Relaxed crystal structures

In2SiO3 (Pmma), relaxed in r2SCAN:
{"group": "Pmma", "cell": {"a": 10.367, "b": 2.857, "c": 7.111}, "sites": [["In", "4i", 0.0763, 0, 0.2179], ["Si", "2e", 0.25, 0, 0.7877], ["O", "2f", 0.25, 0.5, 0.6648], ["O", "4i", 0.1196, 0, 0.9128]]}

In2SiO3 (Cmc21), relaxed in r2SCAN:
{"group": "Cmc2_1", "cell": {"a": 15.229, "b": 5.186, "c": 5.012}, "sites": [["In", "8b", 0.166, 0.2866, 0.04], ["Si", "4a", 0, 0.1853, 0.478], ["O", "8b", 0.0894, 0.3403, 0.4179], ["O", "4a", 0, 0.0805, 0.7907]]}

In2SiO3 (P-1), relaxed in r2SCAN:
{"group": "P-1", "cell": {"a": 5.248, "b": 5.553, "c": 34.765, "alpha": 88.37, "beta": 89.98, "gamma": 103.84}, "sites": [["In", "2i", 0.6896, 0.3027, -0.0004], ["In", "2i", 0.5272, 0.1128, 0.1329], ["In", "2i", 0.1531, 0.5114, 0.1339], ["In", "2i", 0.6594, 0.1334, 0.3347], ["In", "2i", 0.3394, 0.5515, 0.3295], ["In", "2i", 0.1225, 0.2028, 0.4019], ["In", "2i", 0.8942, 0.6805, 0.3761], ["In", "2i", 0.831, 0.4332, 0.4618], ["In", "2i", 0.4329, 0.7744, 0.4297], ["In", "2i", 0.279, 0.1453, 0.4891], ["Si", "2i", 0.1529, 0.1472, 0.0551], ["Si", "2i", 0.6857, 0.6726, 0.0782], ["Si", "2i", 0.9724, 0.9672, 0.1869], ["Si", "2i", 0.5454, 0.5037, 0.2099], ["Si", "2i", 0.0286, 0.32, 0.2495], ["O", "2i", 0.9115, 0.9171, 0.0668], ["O", "2i", 0.2769, 0.2566, 0.0957], ["O", "2i", 0.5672, 0.5605, 0.0376], ["O", "2i", 0.0434, 0.3505, 0.0293], ["O", "2i", 0.3607, 0.0394, 0.0298], ["O", "2i", 0.472, 0.7728, 0.104], ["O", "2i", 0.8013, 0.4739, 0.1034], ["O", "2i", 0.6895, 0.7753, 0.1933], ["O", "2i", 0.0612, 0.0671, 0.2294], ["O", "2i", 0.4151, 0.3565, 0.1724], ["O", "2i", 0.8936, 0.1814, 0.1596], ["O", "2i", 0.1797, 0.8443, 0.1646], ["O", "2i", 0.3038, 0.5243, 0.2383], ["O", "2i", 0.7644, 0.3913, 0.2324], ["O", "2i", 0.0101, 0.2972, 0.2955]]}

In2SiO3 (P1), relaxed in r2SCAN:
{"group": "P1", "cell": {"a": 5.577, "b": 5.288, "c": 41.297, "alpha": 84.35, "beta": 93.6, "gamma": 103.24}, "sites": [["In", "1a", 0.48, 0.877, 0.005], ["In", "1a", 0.8737, 0.4637, 0.0116], ["In", "1a", 0.7625, 0.2747, 0.1203], ["In", "1a", 0.3659, 0.6566, 0.1198], ["In", "1a", 0.6351, 0.0482, 0.2324], ["In", "1a", 0.2358, 0.4222, 0.232], ["In", "1a", 0.3319, 0.5774, 0.5027], ["In", "1a", 0.7315, 0.2004, 0.5031], ["In", "1a", 0.2145, 0.3796, 0.6134], ["In", "1a", 0.6083, 0.9793, 0.6172], ["In", "1a", 0.3034, 0.635, 0.6744], ["In", "1a", 0.4078, 0.9713, 0.7332], ["In", "1a", 0.7467, 0.4401, 0.7025], ["In", "1a", 0.9663, 0.023, 0.6777], ["In", "1a", 0.7587, 0.1907, 0.7959], ["In", "1a", 0.887, 0.7727, 0.7594], ["In", "1a", 0.2991, 0.4196, 0.7731], ["In", "1a", 0.2572, 0.8411, 0.8227], ["In", "1a", 0.7145, 0.6093, 0.8449], ["In", "1a", 1.1435, 0.2605, 0.8593], ["In", "1a", 0.9136, 0.3556, 0.9458], ["In", "1a", 0.6339, 1.0576, 0.8893], ["In", "1a", 0.4497, 0.5109, 0.9188], ["In", "1a", 0.1848, -0.0751, 0.9422], ["Si", "1a", 0.8908, 0.8443, 0.0733], ["Si", "1a", 0.3516, 0.3221, 0.0551], ["Si", "1a", 0.2342, 0.0881, 0.1663], ["Si", "1a", 0.7744, 0.6124, 0.1858], ["Si", "1a", 1.1131, 0.8351, 0.2769], ["Si", "1a", 0.4993, 0.8651, 0.3289], ["Si", "1a", -0.3338, 0.4011, 0.2966], ["Si", "1a", -0.1455, 0.7884, 0.4581], ["Si", "1a", 0.3019, 0.2225, 0.4385], ["Si", "1a", 1.4687, 0.7583, 0.4062], ["Si", "1a", 0.7359, 0.5354, 0.568], ["Si", "1a", 0.1971, 1.0125, 0.5496], ["O", "1a", 0.1101, 0.0971, 0.0645], ["O", "1a", 0.7719, 0.7514, 0.0379], ["O", "1a", 0.489, 0.4182, 0.089], ["O", "1a", 1.0103, 0.6233, 0.0947], ["O", "1a", 0.6978, 0.9368, 0.0953], ["O", "1a", 0.5358, 0.2103, 0.0341], ["O", "1a", 0.2442, 0.5546, 0.0344], ["O", "1a", 1.0114, 0.8424, 0.176], ["O", "1a", 0.3615, 0.1921, 0.2005], ["O", "1a", 0.6431, 0.5134, 0.1516], ["O", "1a", 0.1166, 0.3099, 0.1448], ["O", "1a", 0.4268, -0.0068, 0.1447], ["O", "1a", 0.5869, 0.7141, 0.207], ["O", "1a", 0.8845, 0.3841, 0.2076], ["O", "1a", 0.93, 0.5493, 0.2825], ["O", "1a", 0.2358, -0.097, 0.3126], ["O", "1a", 0.5011, 0.2932, 0.2648], ["O", "1a", 0.9798, 0.0543, 0.2585], ["O", "1a", 0.3159, 0.7754, 0.2537], ["O", "1a", 0.5699, 0.6144, 0.3151], ["O", "1a", 0.6928, 0.1432, 0.3204], ["O", "1a", 0.2751, 0.4803, 0.4146], ["O", "1a", 0.3981, 1.0092, 0.4199], ["O", "1a", 0.7323, 0.7203, 0.4224], ["O", "1a", 0.4669, 0.3309, 0.4702], ["O", "1a", -0.0121, 0.5696, 0.4767], ["O", "1a", 0.6513, 0.8484, 0.4812], ["O", "1a", 0.484, -0.1882, 0.3675], ["O", "1a", 0.0381, 0.0739, 0.4525], ["O", "1a", -0.0338, 0.7719, 0.5582], ["O", "1a", 0.6029, 0.4316, 0.5342], ["O", "1a", 0.3169, 0.1057, 0.5848], ["O", "1a", 0.8496, 0.3074, 0.5889], ["O", "1a", 0.5489, 0.64, 0.5895], ["O", "1a", 0.3874, 0.9142, 0.5283], ["O", "1a", 0.0839, 0.2385, 0.5277]]}

In2SiO3 (I-42m), relaxed in r2SCAN:
{"group": "I-42m", "cell": {"a": 8.998, "c": 9.779}, "sites": [["In", "16j", 0.0159, 0.2553, 0.3454], ["Si", "8f", 0.246, 0, 0], ["O", "8i", 0.1417, 0.1417, 0.0346], ["O", "16j", 0.0287, 0.345, 0.8637]]}

In2SiO3 (Pnma), relaxed in r2SCAN:
{"group": "Pnma", "cell": {"a": 5.216, "b": 10.644, "c": 8.615}, "sites": [["In", "8d", 0.0273, 0.0568, 0.1882], ["Si", "4c", 0.048, 0.25, 0.8533], ["O", "4c", 0.3451, 0.25, 0.7914], ["O", "8d", 0.0014, 0.122, 0.9504]]}

In2SiO3 (Pnma), relaxed in r2SCAN:
{"group": "Pnma", "cell": {"a": 4.925, "b": 10.73, "c": 8.611}, "sites": [["In", "8d", 0.238, 0.0396, 0.128], ["Si", "4c", 0.4627, 0.25, 0.8577], ["O", "4c", 0.1464, 0.25, 0.7998], ["O", "8d", 0.0157, 0.1238, 0.5443]]}

In2SiO3 (P1), relaxed in r2SCAN:
{"group": "P1", "cell": {"a": 5.274, "b": 5.566, "c": 40.854, "alpha": 90.68, "beta": 89.01, "gamma": 103.77}, "sites": [["In", "1a", 0.48, 0.877, 0.8878], ["In", "1a", 0.8536, 0.4784, 0.887], ["In", "1a", 0.6889, 0.324, 0.0001], ["In", "1a", 0.3101, 0.7185, 0.0009], ["In", "1a", 0.5199, 0.1743, 0.1131], ["In", "1a", 0.141, 0.5688, 0.1139], ["In", "1a", 0.3506, 1.0163, 0.2261], ["In", "1a", 0.9761, 0.4141, 0.227], ["In", "1a", 0.4644, 0.9954, 0.391], ["In", "1a", 0.1803, 0.4191, 0.3927], ["In", "1a", 0.8394, 0.7645, 0.4303], ["In", "1a", 0.9439, 0.3037, 0.4643], ["In", "1a", 0.3636, 0.9944, 0.4682], ["In", "1a", 0.5033, 0.5417, 0.4954], ["In", "1a", 1.0477, 0.782, 0.5297], ["In", "1a", 0.767, 0.201, 0.5379], ["In", "1a", 0.307, 0.4245, 0.5685], ["In", "1a", 0.4157, -0.0558, 0.5924], ["In", "1a", 0.6995, 0.5921, 0.627], ["In", "1a", 0.9654, 0.1643, 0.6249], ["In", "1a", 0.4612, 0.4746, 0.6951], ["In", "1a", 0.3424, 0.9375, 0.6674], ["In", "1a", 0.8828, 0.1238, 0.7009], ["In", "1a", 0.9955, 0.6553, 0.7253], ["Si", "1a", 0.0385, 0.0102, 0.8423], ["Si", "1a", 0.466, 0.4663, 0.8226], ["Si", "1a", 0.9847, 0.6409, 0.7886], ["Si", "1a", 0.8503, 0.8614, 0.9539], ["Si", "1a", 0.3169, 0.3289, 0.9343], ["Si", "1a", 0.149, 0.1792, 0.0472], ["Si", "1a", 0.6805, 0.713, 0.0669], ["Si", "1a", 0.9792, 1.0308, 0.1602], ["Si", "1a", 0.5124, 0.5633, 0.1799], ["Si", "1a", 0.7911, 0.8818, 0.2718], ["Si", "1a", 0.3666, 0.4253, 0.2915], ["Si", "1a", 0.8474, 0.2512, 0.325], ["O", "1a", 0.3208, 0.1991, 0.8367], ["O", "1a", 0.9501, 0.8983, 0.8062], ["O", "1a", 0.5924, 0.6224, 0.8546], ["O", "1a", 0.1147, 0.8027, 0.8655], ["O", "1a", 0.8304, 0.1379, 0.8612], ["O", "1a", 0.7102, 0.4401, 0.7988], ["O", "1a", 0.247, 0.5726, 0.8036], ["O", "1a", 0.0919, 0.0878, 0.9442], ["O", "1a", 0.7278, 0.7421, 0.9195], ["O", "1a", 0.4336, 0.4515, 0.9688], ["O", "1a", 0.9576, 0.6644, 0.976], ["O", "1a", 0.6412, 0.9742, 0.9755], ["O", "1a", 0.5321, 0.2235, 0.9124], ["O", "1a", 0.2027, 0.5215, 0.913], ["O", "1a", 0.9152, 0.9459, 0.0572], ["O", "1a", 0.2652, 0.3027, 0.0817], ["O", "1a", 0.5636, 0.5895, 0.0325], ["O", "1a", 0.0386, 0.3748, 0.0254], ["O", "1a", 0.3603, 0.0687, 0.0258], ["O", "1a", 0.4696, 0.8236, 0.0885], ["O", "1a", 0.79, 0.5174, 0.0889], ["O", "1a", 0.7385, 0.8041, 0.1703], ["O", "1a", 0.1012, 0.1502, 0.1947], ["O", "1a", 0.3953, 0.4408, 0.1454], ["O", "1a", 0.8711, 0.2278, 0.1384], ["O", "1a", 0.1887, 0.9181, 0.1388], ["O", "1a", 0.2977, 0.6688, 0.2019], ["O", "1a", 0.6256, 0.3705, 0.2014], ["O", "1a", 0.5084, 0.6933, 0.2775], ["O", "1a", 0.8781, 0.9933, 0.3079], ["O", "1a", 0.237, 0.2688, 0.2598], ["O", "1a", 0.7152, 0.0896, 0.2486], ["O", "1a", -0.0009, 0.7533, 0.2531], ["O", "1a", 0.1252, 0.4493, 0.3161], ["O", "1a", 0.5872, 0.3216, 0.3104], ["O", "1a", 0.8231, 0.2336, 0.3642]]}

In2SiO3 (C2/m), relaxed in r2SCAN:
{"group": "C2/m", "cell": {"a": 13.796, "b": 7.351, "c": 10.659, "beta": 116.24}, "sites": [["In", "4i", 0.2328, 0, 0.3522], ["In", "4i", 0.1843, 0, 0.8428], ["In", "4i", 0.2429, 0.5, 0.3682], ["In", "4i", 0.1949, 0.5, 0.8603], ["Si", "8j", 0.0161, 0.2218, 0.1515], ["O", "8j", 0.1326, 0.2728, 0.2755], ["O", "8j", 0.0864, 0.2694, 0.819], ["O", "4g", 0, 0.2981, 0], ["O", "4i", 0.0171, 0, 0.1454]]}

In2SiO3 (P1), no spin, relaxed in r2SCAN:
{"group": "P1", "cell": {"a": 5.216, "b": 5.617, "c": 18.038, "alpha": 83.95, "beta": 90.35, "gamma": 103.43}, "sites": [["In", "1a", 0.688, 0.303, 0.992], ["In", "1a", 0.2827, 0.6913, 0.9981], ["In", "1a", 0.5271, 0.0486, 0.2519], ["In", "1a", 0.1531, 0.4497, 0.2539], ["In", "1a", 0.647, -0.0748, 0.6366], ["In", "1a", 0.3406, 0.3279, 0.6372], ["In", "1a", 0.9813, 0.5945, 0.7106], ["In", "1a", -0.0214, 0.0686, 0.7838], ["In", "1a", 0.3635, -0.2277, 0.8368], ["In", "1a", 0.5823, 0.3309, 0.835], ["Si", "1a", 0.1616, 0.1174, 0.1035], ["Si", "1a", 0.6916, 0.6356, 0.1455], ["Si", "1a", 0.9694, 0.8777, 0.3563], ["Si", "1a", 0.5425, 0.4045, 0.4007], ["Si", "1a", 0.0229, 0.1986, 0.4773], ["O", "1a", 0.9312, 0.8751, 0.1267], ["O", "1a", 0.2818, 0.2153, 0.1807], ["O", "1a", 0.581, 0.5588, 0.0643], ["O", "1a", 0.0427, 0.325, 0.0538], ["O", "1a", 0.3819, 0.0276, 0.0562], ["O", "1a", 0.4764, 0.7241, 0.1959], ["O", "1a", 0.8021, 0.4225, 0.1944], ["O", "1a", 0.6878, 0.6824, 0.37], ["O", "1a", 0.0591, -0.0407, 0.4381], ["O", "1a", 0.4156, 0.2792, 0.3278], ["O", "1a", 0.892, 0.1031, 0.3033], ["O", "1a", 0.18, 0.7668, 0.3131], ["O", "1a", 0.2981, 0.4071, 0.4567], ["O", "1a", 0.7599, 0.2793, 0.4439], ["O", "1a", 0.9972, 0.1466, 0.5663]]}

In2SiO3 (Cmc21), relaxed in r2SCAN:
{"group": "Cmc2_1", "cell": {"a": 14.534, "b": 17.626, "c": 5.167}, "sites": [["In", "4a", 0, 0.1289, 0.0004], ["In", "4a", 0, 0.1892, 0.5], ["In", "8b", 0.1585, 0.2737, 0.4288], ["In", "8b", 0.1721, 0.0579, 0.9228], ["Si", "4a", 0, 0.4484, 0.9354], ["Si", "8b", 0.1997, 0.3822, 0.923], ["O", "4a", 0, 0.4843, 0.6477], ["O", "8b", 0.09, 0.3958, 0.9729], ["O", "8b", 0.2207, 0.3733, 0.6139], ["O", "8b", 0.2263, 0.3024, 0.0669], ["O", "8b", 0.2412, 0.0484, 0.5482]]}

In2SiO3 (Cmc21), relaxed in r2SCAN+rVV10:
{"group": "Cmc2_1", "cell": {"a": 14.446, "b": 17.525, "c": 5.115}, "sites": [["In", "4a", 0, 0.1277, 0.0013], ["In", "4a", 0, 0.1916, 0.5004], ["In", "8b", 0.1572, 0.2742, 0.3896], ["In", "8b", 0.1696, 0.0582, 0.8856], ["Si", "4a", 0, 0.4486, 0.8935], ["Si", "8b", 0.2004, 0.3824, 0.8847], ["O", "4a", 0, 0.4808, 0.5973], ["O", "8b", 0.0904, 0.3962, 0.9398], ["O", "8b", 0.2206, 0.3743, 0.5722], ["O", "8b", 0.2266, 0.3016, 0.0273], ["O", "8b", 0.2392, 0.0485, 0.5109]]}
